Relaxed structures from a DFT study of interstitial vanadium inside the layer in free-standing monolayer 2H-MoSe2

They can include metastable forms and reference structures, such as a clean host or a free molecule. Learned potentials proposed many of the starting structures, and made any amorphous part.

A slab (Mo36Se72V, charge +1), relaxed in HSE06:
109
Lattice="19.6876 0 0 -9.8438 17.05 0 0 0 19" pbc="T T F"
Se 0 2.097 7.739
Se -6.388 13.16 7.739
Se 6.388 13.16 7.739
Se 9.844 1.899 7.846
Se 4.932 4.745 7.845
Se 8.207 4.734 7.846
Se 11.48 4.734 7.846
Se 14.756 4.745 7.845
Se -1.658 4.792 7.846
Se 1.658 4.792 7.846
Se -3.275 7.581 7.84
Se 0 7.592 7.842
Se 3.276 7.581 7.84
Se 6.56 7.566 7.845
Se 13.128 7.565 7.845
Se -4.882 10.376 7.846
Se -1.628 10.412 7.842
Se 1.628 10.412 7.842
Se 4.883 10.377 7.846
Se -3.224 13.248 7.846
Se 3.224 13.248 7.846
Se 0 13.254 7.84
Se -1.629 16.107 7.845
Se 1.628 16.107 7.845
Se 3.29 1.917 7.854
Se 6.569 1.898 7.852
Se 13.118 1.899 7.852
Se 16.398 1.917 7.853
Se 9.844 7.57 7.852
Se 8.188 10.401 7.854
Se 11.5 10.401 7.855
Se 9.844 13.251 7.893
Se -8.195 16.108 7.892
Se -4.899 16.098 7.854
Se 4.898 16.099 7.854
Se 8.195 16.107 7.891
Mo 3.331 0.029 9.5
Mo 9.844 0.007 9.5
Mo 16.358 0.029 9.5
Mo -0.001 0.424 9.5
Mo 8.208 2.844 9.5
Mo 11.479 2.845 9.5
Mo -1.641 2.908 9.5
Mo 1.641 2.907 9.5
Mo 4.926 2.857 9.5
Mo 14.761 2.857 9.5
Mo -3.296 5.706 9.5
Mo 0 5.714 9.5
Mo 3.296 5.707 9.5
Mo 6.569 5.68 9.5
Mo 9.844 5.678 9.5
Mo 13.119 5.679 9.5
Mo -4.909 8.5 9.5
Mo -1.637 8.527 9.5
Mo 1.638 8.527 9.5
Mo 4.91 8.501 9.5
Mo 8.192 8.514 9.5
Mo 11.496 8.513 9.5
Mo -6.505 11.333 9.5
Mo 6.506 11.334 9.5
Mo 9.844 11.31 9.501
Mo -3.254 11.351 9.5
Mo 0 11.363 9.5
Mo 3.255 11.351 9.5
Mo -7.836 13.996 9.501
Mo 7.835 13.997 9.501
Mo -4.865 14.175 9.5
Mo -1.613 14.21 9.5
Mo 1.613 14.21 9.5
Mo 4.864 14.175 9.5
V 9.843 15.156 9.5
Mo -3.266 17.046 9.5
Mo 3.265 17.046 9.5
Se 3.29 1.917 11.146
Se 6.57 1.898 11.148
Se 13.118 1.898 11.148
Se 16.398 1.917 11.146
Se 9.844 7.57 11.148
Se 8.187 10.401 11.147
Se 11.501 10.401 11.147
Se 9.844 13.252 11.109
Se -8.195 16.108 11.108
Se -4.898 16.098 11.146
Se 4.898 16.098 11.145
Se 8.195 16.108 11.109
Se 9.844 1.899 11.154
Se 4.932 4.745 11.155
Se 8.207 4.733 11.154
Se 11.48 4.734 11.154
Se 14.756 4.744 11.154
Se -1.658 4.792 11.154
Se 1.658 4.792 11.154
Se -3.275 7.581 11.16
Se 0 7.592 11.157
Se 3.276 7.581 11.16
Se 6.56 7.565 11.155
Se 13.128 7.565 11.155
Se -4.882 10.376 11.154
Se -1.628 10.412 11.157
Se 1.628 10.412 11.157
Se 4.883 10.377 11.154
Se -3.224 13.248 11.154
Se 3.224 13.248 11.154
Se 0 13.255 11.159
Se -1.629 16.107 11.154
Se 1.628 16.107 11.154
Se 0 2.097 11.261
Se -6.387 13.16 11.261
Se 6.387 13.16 11.261

A slab (Mo36Se72V, net moment 1 μB), relaxed in HSE06:
109
Lattice="19.6876 0 0 -9.8438 17.05 0 0 0 19" pbc="T T F"
Se 0.001 2.112 7.741
Se -6.372 13.15 7.741
Se 6.374 13.149 7.741
Se 9.845 1.896 7.848
Se 4.93 4.743 7.847
Se 8.208 4.732 7.848
Se 11.482 4.732 7.848
Se 14.76 4.743 7.847
Se -1.655 4.8 7.845
Se 1.657 4.8 7.845
Se -3.272 7.581 7.84
Se 0.001 7.595 7.841
Se 3.275 7.58 7.84
Se 6.56 7.565 7.847
Se 13.13 7.565 7.847
Se -4.872 10.371 7.845
Se -1.623 10.408 7.841
Se 1.625 10.408 7.841
Se 4.874 10.371 7.845
Se -3.216 13.24 7.845
Se 3.217 13.24 7.845
Se 0.001 13.25 7.84
Se -1.628 16.103 7.847
Se 1.631 16.103 7.847
Se 3.284 1.918 7.855
Se 6.566 1.894 7.855
Se 13.125 1.894 7.855
Se 16.407 1.918 7.855
Se 9.845 7.574 7.855
Se 8.183 10.404 7.855
Se 11.507 10.404 7.855
Se 9.844 13.244 7.9
Se -8.189 16.109 7.901
Se -4.898 16.089 7.855
Se 4.901 16.089 7.855
Se 8.192 16.108 7.9
Mo 3.332 0.027 9.5
Mo 9.845 0.004 9.5
Mo 16.359 0.026 9.5
Mo 0.001 0.434 9.5
Mo 8.208 2.842 9.5
Mo 11.483 2.842 9.5
Mo -1.629 2.925 9.5
Mo 1.633 2.924 9.5
Mo 4.923 2.857 9.5
Mo 14.767 2.857 9.5
Mo -3.293 5.709 9.5
Mo 0.001 5.724 9.5
Mo 3.296 5.709 9.5
Mo 6.569 5.679 9.5
Mo 9.845 5.678 9.5
Mo 13.122 5.679 9.5
Mo -4.903 8.498 9.5
Mo -1.634 8.526 9.5
Mo 1.637 8.526 9.5
Mo 4.906 8.498 9.5
Mo 8.189 8.514 9.5
Mo 11.501 8.514 9.5
Mo -6.483 11.331 9.5
Mo -3.244 11.344 9.5
Mo 3.246 11.344 9.5
Mo 6.486 11.331 9.5
Mo 9.845 11.308 9.5
Mo 0.001 11.359 9.5
Mo -7.825 13.988 9.5
Mo 7.826 13.989 9.5
Mo -4.853 14.156 9.5
Mo -1.609 14.204 9.5
Mo 1.611 14.204 9.5
Mo 4.854 14.155 9.5
V 9.845 15.154 9.5
Mo -3.265 17.039 9.5
Mo 3.267 17.039 9.5
Se 3.284 1.918 11.145
Se 6.566 1.894 11.145
Se 13.125 1.894 11.145
Se 16.407 1.918 11.145
Se 9.845 7.574 11.145
Se 8.183 10.404 11.145
Se 11.507 10.404 11.145
Se 9.844 13.244 11.099
Se -8.189 16.108 11.099
Se -4.898 16.089 11.145
Se 4.901 16.089 11.145
Se 8.192 16.108 11.1
Se 9.845 1.897 11.152
Se 4.93 4.743 11.153
Se 8.208 4.732 11.152
Se 11.482 4.732 11.152
Se 14.76 4.743 11.153
Se -1.655 4.8 11.155
Se 1.657 4.8 11.155
Se -3.272 7.581 11.16
Se 0.001 7.595 11.159
Se 3.275 7.581 11.16
Se 6.56 7.565 11.153
Se 13.13 7.565 11.153
Se -4.872 10.371 11.155
Se -1.623 10.408 11.159
Se 1.625 10.408 11.159
Se 4.874 10.371 11.155
Se -3.216 13.24 11.155
Se 3.218 13.24 11.155
Se 0.001 13.25 11.16
Se -1.628 16.103 11.153
Se 1.631 16.103 11.153
Se 0.001 2.112 11.259
Se -6.372 13.15 11.259
Se 6.374 13.15 11.259

A slab (Mo36Se72V, net moment 1 μB), relaxed in HSE06:
109
Lattice="19.6876 0 0 -9.8438 17.05 0 0 0 19" pbc="T T F"
Se -1.649 4.951 7.749
Se -7.998 15.985 7.727
Se 4.732 16.002 7.749
Se 6.576 1.895 7.848
Se 9.836 1.896 7.848
Se 8.204 4.739 7.848
Se -3.297 7.638 7.845
Se 0.019 7.638 7.845
Se 3.291 7.586 7.846
Se 6.567 7.575 7.849
Se 9.842 7.575 7.848
Se 13.119 7.584 7.848
Se -4.91 10.42 7.839
Se -1.637 10.434 7.842
Se 1.636 10.422 7.841
Se 4.919 10.407 7.846
Se 11.491 10.407 7.848
Se -6.51 13.208 7.845
Se -3.262 13.25 7.843
Se 3.239 13.215 7.845
Se -0.01 13.251 7.842
Se -4.849 16.084 7.844
Se -1.635 16.092 7.839
Se 1.58 16.086 7.845
Se 3.303 1.883 7.855
Se 13.109 1.889 7.855
Se 16.419 1.887 7.899
Se -0.025 1.953 7.895
Se 4.927 4.737 7.854
Se 11.481 4.738 7.854
Se 1.646 4.76 7.858
Se 14.763 4.753 7.856
Se 8.205 10.415 7.855
Se 6.545 13.245 7.858
Se 9.865 13.249 7.855
Se 8.14 16.095 7.895
V 18.11 0.911 9.501
Mo 4.937 2.833 9.5
Mo 8.206 2.847 9.5
Mo 11.473 2.836 9.5
Mo 1.692 2.866 9.5
Mo 14.73 2.862 9.5
Mo -1.63 3.267 9.5
Mo 3.286 5.702 9.5
Mo 6.568 5.684 9.5
Mo 9.841 5.685 9.5
Mo 13.124 5.696 9.5
Mo -3.287 5.763 9.5
Mo -0.003 5.764 9.5
Mo -4.932 8.55 9.5
Mo 4.928 8.522 9.5
Mo 8.205 8.52 9.5
Mo 11.481 8.52 9.5
Mo -1.638 8.559 9.5
Mo 1.656 8.55 9.5
Mo -6.539 11.336 9.5
Mo 3.267 11.341 9.5
Mo -3.273 11.366 9.5
Mo -0.001 11.367 9.5
Mo 6.549 11.354 9.5
Mo 9.859 11.358 9.5
Mo -8.126 14.154 9.5
Mo -4.885 14.187 9.5
Mo -1.635 14.202 9.5
Mo 1.613 14.189 9.5
Mo 4.851 14.171 9.5
Mo 8.208 14.152 9.5
Mo -9.408 16.799 9.5
Mo 6.2 16.828 9.501
Mo -6.477 17.01 9.5
Mo -3.243 17.045 9.5
Mo -0.027 17.047 9.5
Mo 3.21 17.015 9.5
Se 3.303 1.882 11.146
Se 13.109 1.889 11.145
Se 16.419 1.887 11.102
Se -0.025 1.954 11.106
Se 4.927 4.737 11.146
Se 11.481 4.738 11.147
Se 1.646 4.76 11.143
Se 14.763 4.753 11.145
Se 8.205 10.415 11.146
Se 6.545 13.245 11.143
Se 9.865 13.249 11.146
Se 8.139 16.095 11.106
Se 6.576 1.895 11.152
Se 9.836 1.896 11.153
Se 8.204 4.739 11.153
Se -3.297 7.639 11.156
Se 0.019 7.638 11.156
Se 3.291 7.586 11.154
Se 6.568 7.575 11.152
Se 9.842 7.575 11.153
Se 13.119 7.584 11.153
Se -4.91 10.42 11.161
Se -1.637 10.434 11.158
Se 1.636 10.422 11.16
Se 4.919 10.407 11.154
Se 11.491 10.407 11.153
Se -6.51 13.208 11.156
Se -3.262 13.25 11.157
Se 3.239 13.215 11.156
Se -0.01 13.251 11.158
Se -4.849 16.084 11.156
Se -1.635 16.092 11.161
Se 1.58 16.086 11.156
Se -1.649 4.951 11.252
Se -7.999 15.985 11.273
Se 4.732 16.002 11.252

A slab (Mo36Se72V, charge -1, net moment 2 μB), relaxed in r2SCAN+rVV10:
109
Lattice="19.822 0 0 -9.911 17.1663 0 0 0 19" pbc="T T F"
Se 0 2.139 7.72
Se -6.421 13.233 7.736
Se 6.422 13.233 7.739
Se 3.295 1.926 7.849
Se 9.912 1.91 7.844
Se -1.667 4.842 7.838
Se 1.668 4.842 7.837
Se 4.96 4.775 7.842
Se 8.262 4.766 7.844
Se 11.561 4.766 7.844
Se 14.863 4.775 7.843
Se -3.294 7.637 7.833
Se 3.296 7.638 7.834
Se 6.604 7.622 7.843
Se 13.219 7.621 7.843
Se 0.001 7.653 7.835
Se -4.903 10.443 7.837
Se 4.904 10.444 7.839
Se -1.633 10.482 7.834
Se 1.635 10.483 7.836
Se 11.581 10.485 7.849
Se -3.239 13.331 7.838
Se 0.001 13.342 7.835
Se 3.241 13.331 7.841
Se -4.934 16.196 7.847
Se -1.641 16.213 7.841
Se 1.643 16.213 7.843
Se 6.605 1.906 7.85
Se 13.219 1.905 7.852
Se 16.528 1.925 7.851
Se 9.911 7.63 7.85
Se 8.242 10.485 7.851
Se 9.911 13.364 7.891
Se -8.232 16.167 7.893
Se 4.936 16.196 7.851
Se 8.232 16.167 7.895
Mo 3.351 0.02 9.499
Mo 9.912 0.003 9.502
Mo 16.473 0.02 9.502
Mo 0.001 0.498 9.499
Mo 4.95 2.875 9.5
Mo 8.261 2.861 9.501
Mo 11.562 2.861 9.502
Mo 14.873 2.875 9.502
Mo -1.642 2.961 9.501
Mo 1.643 2.962 9.5
Mo 6.611 5.719 9.501
Mo 9.912 5.719 9.501
Mo 13.212 5.719 9.501
Mo -3.315 5.756 9.501
Mo 0.001 5.771 9.501
Mo 3.317 5.756 9.501
Mo -4.935 8.559 9.501
Mo -1.646 8.59 9.501
Mo 1.647 8.59 9.502
Mo 4.936 8.559 9.502
Mo 8.246 8.578 9.502
Mo 11.578 8.578 9.501
Mo -6.523 11.404 9.5
Mo -3.265 11.422 9.5
Mo 0.001 11.439 9.502
Mo 3.266 11.422 9.503
Mo 6.524 11.404 9.503
Mo 9.911 11.404 9.501
Mo -7.873 14.09 9.5
Mo 7.874 14.09 9.503
Mo -4.887 14.249 9.5
Mo 4.888 14.249 9.503
Mo -1.62 14.301 9.501
Mo 1.621 14.301 9.502
V 9.912 15.313 9.502
Mo -3.288 17.154 9.5
Mo 3.29 17.154 9.503
Se 9.912 13.364 11.112
Se -8.231 16.166 11.107
Se 8.233 16.167 11.109
Se 3.295 1.925 11.151
Se 6.604 1.905 11.151
Se 9.911 1.91 11.159
Se 13.219 1.906 11.152
Se 16.529 1.926 11.153
Se -1.667 4.841 11.165
Se 1.668 4.841 11.165
Se 4.96 4.774 11.159
Se 8.262 4.766 11.159
Se 11.561 4.766 11.159
Se 14.864 4.775 11.16
Se -3.294 7.637 11.169
Se 3.295 7.637 11.17
Se 6.605 7.621 11.16
Se 9.912 7.63 11.152
Se 13.219 7.621 11.159
Se 0 7.653 11.168
Se -4.903 10.443 11.164
Se 4.904 10.443 11.166
Se -1.634 10.482 11.168
Se 1.634 10.482 11.169
Se 8.243 10.485 11.153
Se 11.582 10.485 11.152
Se -3.24 13.331 11.162
Se 0 13.342 11.169
Se 3.24 13.331 11.165
Se -4.935 16.196 11.152
Se -1.642 16.213 11.161
Se 1.642 16.213 11.162
Se 4.936 16.196 11.155
Se 0.001 2.137 11.28
Se -6.421 13.233 11.263
Se 6.422 13.233 11.267

A slab (Mo36Se72V, charge -1), relaxed in r2SCAN+rVV10:
109
Lattice="19.822 0 0 -9.911 17.1663 0 0 0 19" pbc="T T F"
Se -0.001 2.123 7.728
Se -6.421 13.242 7.728
Se 6.419 13.243 7.727
Se 3.299 1.927 7.845
Se 9.911 1.911 7.842
Se 16.523 1.928 7.846
Se -1.665 4.833 7.84
Se 1.665 4.832 7.841
Se 4.96 4.774 7.842
Se 8.263 4.765 7.842
Se 11.559 4.765 7.842
Se 14.861 4.774 7.842
Se -3.295 7.634 7.833
Se 3.294 7.634 7.833
Se 6.603 7.621 7.842
Se 13.217 7.621 7.842
Se 0 7.651 7.832
Se -4.905 10.446 7.84
Se 4.906 10.446 7.842
Se -1.633 10.478 7.832
Se 1.632 10.478 7.832
Se 8.238 10.482 7.844
Se 11.583 10.484 7.847
Se -3.242 13.33 7.842
Se -0.001 13.34 7.833
Se 3.24 13.329 7.841
Se -4.94 16.198 7.844
Se -1.644 16.212 7.842
Se 1.643 16.212 7.842
Se 4.939 16.197 7.845
Se 6.604 1.904 7.851
Se 13.217 1.904 7.851
Se 9.91 7.632 7.851
Se 9.909 13.352 7.892
Se -8.261 16.211 7.893
Se 8.261 16.212 7.892
Mo 3.349 0.025 9.5
Mo 9.91 0.005 9.501
Mo 16.473 0.025 9.5
Mo 0 0.443 9.5
Mo -1.633 2.942 9.5
Mo 1.634 2.939 9.5
Mo 4.949 2.876 9.501
Mo 8.261 2.861 9.501
Mo 11.56 2.861 9.501
Mo 14.871 2.876 9.501
Mo 6.612 5.718 9.501
Mo 9.91 5.719 9.501
Mo 13.209 5.719 9.501
Mo -3.316 5.751 9.501
Mo -0.001 5.77 9.501
Mo 3.316 5.752 9.501
Mo -4.936 8.557 9.501
Mo -1.645 8.586 9.501
Mo 1.644 8.586 9.501
Mo 4.934 8.556 9.501
Mo 8.242 8.579 9.501
Mo 11.579 8.579 9.501
Mo -6.526 11.419 9.5
Mo -3.262 11.418 9.501
Mo -0.001 11.435 9.501
Mo 3.26 11.418 9.501
Mo 6.53 11.42 9.5
Mo 9.908 11.391 9.5
Mo -7.876 14.082 9.5
Mo 7.874 14.083 9.5
Mo 4.895 14.248 9.5
Mo -4.897 14.25 9.501
Mo -1.62 14.3 9.501
Mo 1.618 14.3 9.501
V 9.91 15.258 9.5
Mo -3.293 17.152 9.501
Mo 3.292 17.152 9.501
Se 9.909 13.353 11.107
Se -8.261 16.21 11.107
Se 8.26 16.211 11.107
Se 3.299 1.926 11.156
Se 6.603 1.904 11.15
Se 9.911 1.911 11.16
Se 13.218 1.904 11.15
Se 16.523 1.927 11.155
Se -1.665 4.832 11.161
Se 1.665 4.831 11.16
Se 4.96 4.774 11.159
Se 8.263 4.765 11.16
Se 11.559 4.765 11.159
Se 14.861 4.774 11.159
Se -3.295 7.634 11.168
Se 3.294 7.634 11.169
Se 6.603 7.621 11.159
Se 9.91 7.633 11.15
Se 13.217 7.621 11.159
Se -0.001 7.651 11.169
Se -4.906 10.446 11.161
Se 4.906 10.447 11.159
Se -1.633 10.478 11.169
Se 1.632 10.478 11.169
Se 8.238 10.483 11.157
Se 11.583 10.485 11.154
Se -3.243 13.33 11.159
Se -0.001 13.34 11.169
Se 3.241 13.329 11.16
Se -4.94 16.198 11.156
Se -1.644 16.212 11.16
Se 1.643 16.212 11.159
Se 4.94 16.197 11.155
Se -0.001 2.122 11.273
Se -6.422 13.242 11.273
Se 6.419 13.243 11.273

A slab (Mo36Se72V, charge -1), relaxed in HSE06:
109
Lattice="19.6876 0 0 -9.8438 17.05 0 0 0 19" pbc="T T F"
Se -0.001 2.121 7.739
Se -6.369 13.148 7.739
Se 6.366 13.149 7.739
Se 9.843 1.899 7.849
Se 4.926 4.745 7.848
Se 8.205 4.735 7.849
Se 11.48 4.735 7.849
Se 14.76 4.745 7.848
Se -1.655 4.806 7.846
Se 1.653 4.806 7.846
Se -3.273 7.584 7.839
Se -0.001 7.601 7.839
Se 3.271 7.584 7.839
Se 6.557 7.57 7.848
Se 13.129 7.57 7.848
Se -4.869 10.373 7.845
Se -1.622 10.408 7.839
Se 1.62 10.408 7.839
Se 4.868 10.374 7.846
Se -3.216 13.238 7.846
Se 3.213 13.238 7.845
Se -0.001 13.25 7.839
Se -1.632 16.103 7.848
Se 1.63 16.103 7.848
Se 3.275 1.918 7.854
Se 6.558 1.893 7.858
Se 13.127 1.893 7.858
Se 16.41 1.919 7.854
Se 9.843 7.582 7.858
Se 8.179 10.412 7.853
Se 11.506 10.413 7.854
Se 9.842 13.26 7.906
Se -8.203 16.103 7.906
Se -4.905 16.087 7.853
Se 4.903 16.087 7.854
Se 8.201 16.104 7.906
Mo 3.328 0.027 9.5
Mo 9.843 0.005 9.5
Mo 16.358 0.028 9.5
Mo 0 0.444 9.5
Mo 8.204 2.843 9.5
Mo 11.481 2.843 9.5
Mo -1.624 2.932 9.5
Mo 1.622 2.933 9.5
Mo 4.915 2.86 9.5
Mo 14.77 2.86 9.5
Mo -3.295 5.715 9.5
Mo -0.001 5.735 9.5
Mo 3.292 5.716 9.5
Mo 6.565 5.681 9.5
Mo 9.843 5.682 9.5
Mo 13.12 5.682 9.5
Mo -4.902 8.499 9.5
Mo -1.635 8.53 9.5
Mo 1.632 8.529 9.5
Mo 4.899 8.499 9.5
Mo 8.184 8.521 9.5
Mo 11.501 8.521 9.5
Mo -6.476 11.337 9.5
Mo -3.238 11.342 9.5
Mo 3.236 11.342 9.5
Mo 6.475 11.337 9.5
Mo 9.842 11.312 9.5
Mo -0.001 11.359 9.5
Mo -7.821 13.986 9.5
Mo 7.817 13.987 9.5
Mo -4.854 14.149 9.5
Mo 4.851 14.148 9.5
Mo -1.608 14.204 9.5
Mo 1.606 14.203 9.5
V 9.842 15.156 9.5
Mo -3.27 17.037 9.5
Mo 3.267 17.037 9.5
Se 3.275 1.918 11.146
Se 6.558 1.893 11.142
Se 13.127 1.893 11.142
Se 16.41 1.919 11.146
Se 9.843 7.582 11.142
Se 8.179 10.412 11.147
Se 11.506 10.413 11.146
Se 9.842 13.26 11.094
Se -8.203 16.103 11.094
Se -4.905 16.087 11.147
Se 4.903 16.087 11.146
Se 8.201 16.104 11.094
Se 9.843 1.899 11.151
Se 4.926 4.745 11.152
Se 8.205 4.735 11.151
Se 11.48 4.735 11.151
Se 14.76 4.745 11.152
Se -1.655 4.806 11.154
Se 1.653 4.806 11.154
Se -3.273 7.584 11.161
Se -0.001 7.601 11.161
Se 3.271 7.584 11.161
Se 6.557 7.57 11.152
Se 13.129 7.57 11.152
Se -4.869 10.373 11.154
Se -1.622 10.409 11.161
Se 1.62 10.408 11.161
Se 4.868 10.374 11.154
Se -3.216 13.239 11.154
Se 3.213 13.238 11.154
Se -0.001 13.25 11.161
Se -1.632 16.103 11.152
Se 1.63 16.103 11.152
Se -0.001 2.121 11.261
Se -6.369 13.148 11.261
Se 6.366 13.149 11.261

A slab (Mo36Se72V, charge -2, net moment 1 μB), relaxed in r2SCAN+rVV10:
109
Lattice="19.822 0 0 -9.911 17.1663 0 0 0 19" pbc="T T F"
Se 0.018 2.139 7.718
Se -6.424 13.246 7.735
Se 6.396 13.216 7.735
Se 3.309 1.927 7.846
Se 9.92 1.911 7.844
Se -1.66 4.848 7.831
Se 1.67 4.841 7.839
Se 4.963 4.775 7.842
Se 8.269 4.77 7.844
Se 11.569 4.767 7.846
Se 14.873 4.77 7.843
Se -3.295 7.637 7.834
Se 3.288 7.631 7.833
Se 6.602 7.62 7.844
Se 13.222 7.624 7.843
Se -0.004 7.652 7.832
Se -4.899 10.445 7.831
Se 4.881 10.432 7.835
Se -1.64 10.481 7.832
Se 1.618 10.475 7.831
Se -3.249 13.335 7.843
Se -0.013 13.339 7.834
Se 3.219 13.317 7.838
Se -4.935 16.208 7.845
Se -1.644 16.214 7.841
Se 1.638 16.209 7.843
Se 4.922 16.173 7.845
Se 6.614 1.91 7.851
Se 13.233 1.899 7.854
Se 16.556 1.914 7.865
Se 9.915 7.639 7.852
Se 8.224 10.487 7.851
Se 11.589 10.5 7.858
Se 9.897 13.37 7.893
Se 8.225 16.141 7.894
Se -8.239 16.175 7.898
Mo 3.352 0.026 9.501
Mo 9.908 0.002 9.501
Mo 0.028 0.505 9.5
Mo 4.96 2.877 9.501
Mo 8.27 2.864 9.501
Mo 11.573 2.858 9.501
Mo 14.886 2.872 9.501
Mo -1.598 2.982 9.5
Mo 1.665 2.957 9.5
Mo 6.613 5.718 9.5
Mo 9.918 5.725 9.5
Mo 13.222 5.72 9.5
Mo -3.308 5.756 9.5
Mo -0.003 5.775 9.5
Mo 3.318 5.753 9.5
Mo -4.933 8.564 9.5
Mo -1.647 8.59 9.5
Mo 1.638 8.586 9.501
Mo 4.926 8.552 9.5
Mo 8.241 8.578 9.5
Mo 11.584 8.582 9.5
Mo -6.494 11.423 9.5
Mo -3.269 11.417 9.5
Mo -0.01 11.435 9.501
Mo 3.242 11.408 9.501
Mo 6.488 11.398 9.5
Mo 9.895 11.397 9.5
Mo -7.876 14.097 9.5
Mo 7.846 14.07 9.501
Mo 4.867 14.221 9.501
Mo -4.894 14.269 9.5
Mo -1.628 14.303 9.501
Mo 1.606 14.294 9.501
V 9.894 15.311 9.501
Mo 3.286 17.144 9.501
Mo -3.287 17.16 9.501
Mo 6.538 17.156 9.501
Se 13.233 1.899 11.148
Se 16.556 1.915 11.136
Se 9.915 7.64 11.149
Se 8.224 10.487 11.15
Se 11.589 10.5 11.143
Se 9.897 13.37 11.107
Se 8.224 16.139 11.108
Se -8.239 16.174 11.103
Se 3.308 1.927 11.155
Se 6.614 1.91 11.151
Se 9.92 1.911 11.157
Se -1.66 4.848 11.17
Se 1.67 4.841 11.162
Se 4.963 4.775 11.159
Se 8.269 4.77 11.157
Se 11.569 4.767 11.155
Se 14.873 4.77 11.158
Se -3.295 7.637 11.167
Se 3.289 7.631 11.168
Se 6.602 7.62 11.157
Se 13.222 7.624 11.158
Se -0.004 7.652 11.169
Se -4.899 10.445 11.169
Se 4.881 10.432 11.166
Se -1.64 10.481 11.169
Se 1.618 10.474 11.17
Se -3.249 13.335 11.159
Se -0.013 13.339 11.168
Se 3.219 13.316 11.163
Se -4.935 16.208 11.156
Se -1.644 16.214 11.16
Se 1.638 16.209 11.159
Se 4.922 16.173 11.157
Se 0.018 2.139 11.282
Se -6.425 13.246 11.265
Se 6.397 13.216 11.266

A slab (Mo36Se72V, charge -2, net moment 3 μB), relaxed in r2SCAN+rVV10:
109
Lattice="19.822 0 0 -9.911 17.1663 0 0 0 19" pbc="T T F"
Se 0.015 2.138 7.719
Se -6.423 13.246 7.735
Se 6.402 13.22 7.732
Se 3.306 1.928 7.848
Se 6.614 1.911 7.849
Se 9.92 1.911 7.845
Se -1.661 4.848 7.831
Se 1.67 4.841 7.839
Se 4.963 4.776 7.842
Se 8.268 4.77 7.844
Se 11.569 4.768 7.847
Se 14.871 4.773 7.843
Se -3.295 7.638 7.834
Se 3.29 7.632 7.833
Se 6.603 7.621 7.843
Se 13.222 7.626 7.843
Se -0.003 7.653 7.833
Se -4.899 10.446 7.831
Se 4.885 10.434 7.837
Se -1.639 10.482 7.833
Se 1.621 10.476 7.832
Se -3.246 13.335 7.841
Se -0.011 13.341 7.834
Se 3.222 13.318 7.838
Se -4.935 16.206 7.848
Se -1.643 16.215 7.841
Se 1.64 16.21 7.842
Se 13.231 1.901 7.852
Se 16.552 1.923 7.861
Se 9.915 7.638 7.851
Se 8.226 10.485 7.852
Se 11.59 10.5 7.859
Se 9.901 13.366 7.892
Se 8.226 16.149 7.896
Se -8.237 16.175 7.895
Se 4.928 16.177 7.851
Mo 3.349 0.025 9.5
Mo 9.91 0.002 9.5
Mo 16.46 0.005 9.5
Mo 0.023 0.5 9.5
Mo 4.96 2.877 9.5
Mo 8.268 2.864 9.5
Mo 11.573 2.859 9.5
Mo 14.882 2.875 9.5
Mo -1.602 2.981 9.5
Mo 1.658 2.957 9.5
Mo 6.612 5.719 9.5
Mo 9.917 5.726 9.5
Mo 13.222 5.723 9.5
Mo -3.308 5.757 9.5
Mo -0.003 5.773 9.5
Mo 3.318 5.753 9.5
Mo -4.933 8.566 9.5
Mo -1.648 8.59 9.5
Mo 1.64 8.586 9.5
Mo 4.928 8.551 9.5
Mo 8.243 8.576 9.5
Mo 11.581 8.581 9.5
Mo -6.493 11.425 9.5
Mo -3.269 11.419 9.5
Mo -0.008 11.437 9.5
Mo 3.245 11.411 9.5
Mo 6.495 11.402 9.5
Mo 9.897 11.397 9.5
Mo -7.872 14.102 9.5
Mo 7.847 14.072 9.5
Mo 4.872 14.219 9.5
Mo -4.893 14.264 9.5
Mo -1.627 14.304 9.5
Mo 1.609 14.296 9.5
V 9.898 15.308 9.5
Mo 3.287 17.15 9.5
Mo -3.285 17.162 9.5
Se 13.231 1.901 11.148
Se 16.552 1.923 11.139
Se 9.915 7.638 11.149
Se 8.226 10.485 11.148
Se 11.59 10.5 11.141
Se 9.901 13.367 11.107
Se 8.226 16.149 11.104
Se -8.237 16.175 11.105
Se 4.928 16.177 11.15
Se 3.306 1.928 11.152
Se 6.614 1.911 11.151
Se 9.92 1.911 11.155
Se -1.661 4.848 11.169
Se 1.67 4.841 11.161
Se 4.963 4.776 11.158
Se 8.268 4.77 11.156
Se 11.569 4.768 11.154
Se 14.871 4.773 11.157
Se -3.295 7.638 11.166
Se 3.29 7.632 11.167
Se 6.603 7.621 11.157
Se 13.222 7.626 11.157
Se -0.003 7.652 11.167
Se -4.899 10.446 11.169
Se 4.885 10.434 11.163
Se -1.639 10.482 11.167
Se 1.621 10.476 11.168
Se -3.246 13.335 11.159
Se -0.011 13.341 11.166
Se 3.222 13.318 11.162
Se -4.935 16.206 11.152
Se -1.643 16.215 11.16
Se 1.64 16.21 11.158
Se 0.015 2.138 11.281
Se -6.423 13.246 11.265
Se 6.402 13.22 11.268
